Relaxed structures: Fm-3m SnTe(111) on I4/mcm TlInSe2(100)

6 cells of SnTe(111) on 2 of TlInSe2(100), with [11-2] along [010]; the film is strained by +4.0% and +2.1% in the plane and −3.6% along its normal. The learned potential PET-MAD placed the film on the substrate, for up to three pairs of terminations. DFT then relaxed up to 6 Å on each side of the interface, with the rest of the substrate held and the rest of the film rigid, and the same atoms of each slab alone.

The interface (24 In, 48 Se, 42 Sn, 42 Te and 24 Tl atoms), relaxed in r2SCAN+rVV10:
180
Lattice="0 8.0701 0 -13.7324 0 0 0 0 64" pbc="T T F"
Se -10.309 6.632 7.449
Se -3.443 6.632 7.449
Se -6.873 1.442 7.451
Se -0.007 1.442 7.451
In -12.021 0.009 8.749
In -5.154 0.009 8.749
In -8.588 8.065 8.745
In -1.722 8.065 8.745
Tl -8.588 4.011 8.934
Tl -1.722 4.011 8.934
Tl -12.021 4.059 8.936
Tl -5.155 4.059 8.936
Se -10.299 1.412 10.188
Se -3.433 1.412 10.188
Se -6.868 6.66 10.187
Se -0.002 6.66 10.187
Se -6.866 2.636 11.457
Se 0 2.636 11.457
Se -10.299 5.432 11.457
Se -3.433 5.432 11.457
Tl -12.016 0 12.85
Tl -8.583 0 12.85
Tl -5.15 0 12.85
Tl -1.716 0 12.85
In -12.016 4.035 12.85
In -8.583 4.035 12.85
In -5.15 4.035 12.85
In -1.716 4.035 12.85
Se -10.299 2.634 14.251
Se -3.433 2.634 14.251
Se -6.866 5.436 14.251
Se 0 5.436 14.251
Se -6.866 1.401 15.484
Se 0 1.401 15.484
Se -10.299 6.669 15.484
Se -3.433 6.669 15.484
In -12.016 0 16.885
In -8.583 0 16.885
In -5.15 0 16.885
In -1.716 0 16.885
Tl -12.016 4.035 16.885
Tl -8.583 4.035 16.885
Tl -5.15 4.035 16.885
Tl -1.716 4.035 16.885
Se -10.299 1.401 18.286
Se -3.433 1.401 18.286
Se -6.866 6.669 18.286
Se 0 6.669 18.286
Se -6.866 2.634 19.519
Se 0 2.634 19.519
Se -10.299 5.436 19.519
Se -3.433 5.436 19.519
Tl -12.016 0 20.92
Tl -8.583 0 20.92
Tl -5.15 0 20.92
Tl -1.716 0 20.92
In -12.016 4.035 20.92
In -8.583 4.035 20.92
In -5.15 4.035 20.92
In -1.716 4.035 20.92
Se -10.299 2.634 22.321
Se -3.433 2.634 22.321
Se -6.866 5.436 22.321
Se 0 5.436 22.321
Se -6.866 1.401 23.554
Se 0 1.401 23.554
Se -10.299 6.669 23.554
Se -3.433 6.669 23.554
In -12.016 0 24.955
In -8.583 0 24.955
In -5.15 0 24.955
In -1.716 0 24.955
Tl -12.016 4.035 24.955
Tl -8.583 4.035 24.955
Tl -5.15 4.035 24.955
Tl -1.716 4.035 24.955
Se -10.301 1.37 26.379
Se -3.433 1.397 26.36
Se -6.865 6.672 26.358
Se -0.004 6.67 26.354
Se -6.79 2.572 27.605
Se -0.048 2.581 27.607
Se -10.281 5.363 27.575
Se -3.429 5.483 27.652
Tl -8.489 7.852 28.933
Tl -1.621 8.013 28.887
Tl -5.026 0.187 28.969
In -8.64 3.827 28.974
In -11.987 3.925 28.986
Tl -11.901 8.05 28.956
In -1.734 4.011 29.051
In -5.158 4.081 29.055
Se -13.643 5.445 30.27
Se -7.037 5.385 30.301
Se -10.341 2.494 30.38
Se -3.466 2.692 30.457
Sn -10.37 7.191 32.187
Sn -5.704 7.263 32.365
Sn -1.317 7.254 32.359
Te -12.659 0.534 33.526
Te -8.094 0.536 33.543
Te -10.371 4.782 33.725
Te -1.298 4.799 33.845
Te -3.502 0.64 33.914
Te -5.709 4.808 33.853
Sn -12.65 5.999 35.365
Sn -8.097 6.002 35.371
Sn -3.502 6.037 35.515
Sn -10.371 1.95 35.68
Sn -5.77 1.938 35.701
Sn -1.242 1.938 35.699
Te -8.125 3.35 37.275
Te -3.505 3.309 37.305
Te -12.618 3.354 37.277
Te -10.373 7.499 37.321
Te -5.845 7.494 37.372
Te -1.164 7.494 37.373
Sn -12.66 0.707 39.081
Sn -8.083 0.707 39.081
Sn -3.505 0.707 39.081
Sn -10.371 4.742 39.081
Sn -5.794 4.742 39.081
Sn -1.216 4.742 39.081
Te -10.371 2.052 40.843
Te -5.794 2.052 40.843
Te -1.216 2.052 40.843
Te -12.66 6.087 40.843
Te -8.083 6.087 40.843
Te -3.505 6.087 40.843
Sn -12.66 3.397 42.606
Sn -8.083 3.397 42.606
Sn -3.505 3.397 42.606
Sn -10.371 7.432 42.606
Sn -5.794 7.432 42.606
Sn -1.216 7.432 42.606
Te -12.66 0.707 44.369
Te -8.083 0.707 44.369
Te -3.505 0.707 44.369
Te -10.371 4.742 44.369
Te -5.794 4.742 44.369
Te -1.216 4.742 44.369
Sn -10.371 2.052 46.132
Sn -5.794 2.052 46.132
Sn -1.216 2.052 46.132
Sn -12.66 6.087 46.132
Sn -8.083 6.087 46.132
Sn -3.505 6.087 46.132
Te -12.66 3.397 47.895
Te -8.083 3.397 47.895
Te -3.505 3.397 47.895
Te -10.371 7.432 47.895
Te -5.794 7.432 47.895
Te -1.216 7.432 47.895
Sn -12.66 0.707 49.657
Sn -8.083 0.707 49.657
Sn -3.505 0.707 49.657
Sn -10.371 4.742 49.657
Sn -5.794 4.742 49.657
Sn -1.216 4.742 49.657
Te -12.666 6.012 51.402
Te -8.089 6.012 51.402
Te -3.511 6.012 51.402
Te -10.374 2.153 51.472
Te -5.796 2.153 51.472
Te -1.219 2.153 51.472
Sn -12.648 3.485 53.096
Sn -8.07 3.485 53.096
Sn -3.493 3.485 53.096
Sn -10.375 7.531 53.34
Sn -5.798 7.531 53.34
Sn -1.22 7.531 53.34
Te -12.67 0.621 54.989
Te -8.092 0.621 54.989
Te -3.515 0.621 54.989
Te -10.373 4.932 55.045
Te -5.796 4.932 55.045
Te -1.218 4.932 55.045
Sn -12.657 6.228 56.512
Sn -8.08 6.228 56.512
Sn -3.502 6.228 56.512

The strained slab of Fm-3m SnTe(111) alone (42 Sn and 42 Te atoms), relaxed in r2SCAN+rVV10:
84
Lattice="0 8.0701 0 -13.7324 0 0 0 0 38.4" pbc="T T F"
Sn -10.381 7.296 7.126
Sn -5.802 7.296 7.126
Sn -1.226 7.296 7.125
Te -12.67 0.581 8.53
Te -8.091 0.582 8.53
Te -3.514 0.581 8.53
Te -10.379 4.81 8.578
Te -5.801 4.809 8.578
Te -1.224 4.809 8.578
Sn -12.667 6.001 10.223
Sn -8.089 6.002 10.223
Sn -3.512 6.001 10.223
Sn -10.376 1.941 10.527
Sn -5.799 1.941 10.527
Sn -1.221 1.942 10.527
Te -12.667 3.33 12.111
Te -8.09 3.33 12.11
Te -3.512 3.33 12.111
Te -10.377 7.48 12.168
Te -5.8 7.479 12.168
Te -1.223 7.479 12.168
Sn -12.665 0.699 13.911
Sn -8.088 0.699 13.911
Sn -3.51 0.699 13.911
Sn -10.377 4.734 13.911
Sn -5.799 4.734 13.911
Sn -1.222 4.734 13.911
Te -10.377 2.044 15.673
Te -5.799 2.044 15.673
Te -1.222 2.044 15.673
Te -12.665 6.079 15.673
Te -8.088 6.079 15.673
Te -3.51 6.079 15.673
Sn -12.665 3.389 17.436
Sn -8.088 3.389 17.436
Sn -3.51 3.389 17.436
Sn -10.377 7.425 17.436
Sn -5.799 7.425 17.436
Sn -1.222 7.425 17.436
Te -12.665 0.699 19.199
Te -8.088 0.699 19.199
Te -3.51 0.699 19.199
Te -10.377 4.734 19.199
Te -5.799 4.734 19.199
Te -1.222 4.734 19.199
Sn -10.377 2.044 20.962
Sn -5.799 2.044 20.962
Sn -1.222 2.044 20.962
Sn -12.665 6.079 20.962
Sn -8.088 6.079 20.962
Sn -3.51 6.079 20.962
Te -12.665 3.389 22.725
Te -8.088 3.389 22.725
Te -3.51 3.389 22.725
Te -10.377 7.425 22.725
Te -5.799 7.425 22.725
Te -1.222 7.425 22.725
Sn -12.665 0.699 24.487
Sn -8.088 0.699 24.487
Sn -3.51 0.699 24.487
Sn -10.377 4.734 24.487
Sn -5.799 4.734 24.487
Sn -1.222 4.734 24.487
Te -12.671 6.005 26.232
Te -8.094 6.005 26.232
Te -3.516 6.005 26.232
Te -10.379 2.146 26.302
Te -5.801 2.146 26.302
Te -1.224 2.146 26.302
Sn -12.653 3.477 27.926
Sn -8.076 3.477 27.926
Sn -3.498 3.477 27.926
Sn -10.38 7.524 28.169
Sn -5.803 7.524 28.169
Sn -1.226 7.524 28.169
Te -12.675 0.614 29.819
Te -8.098 0.614 29.819
Te -3.52 0.614 29.819
Te -10.378 4.924 29.875
Te -5.801 4.924 29.875
Te -1.224 4.924 29.875
Sn -12.663 6.221 31.342
Sn -8.085 6.221 31.342
Sn -3.508 6.221 31.342
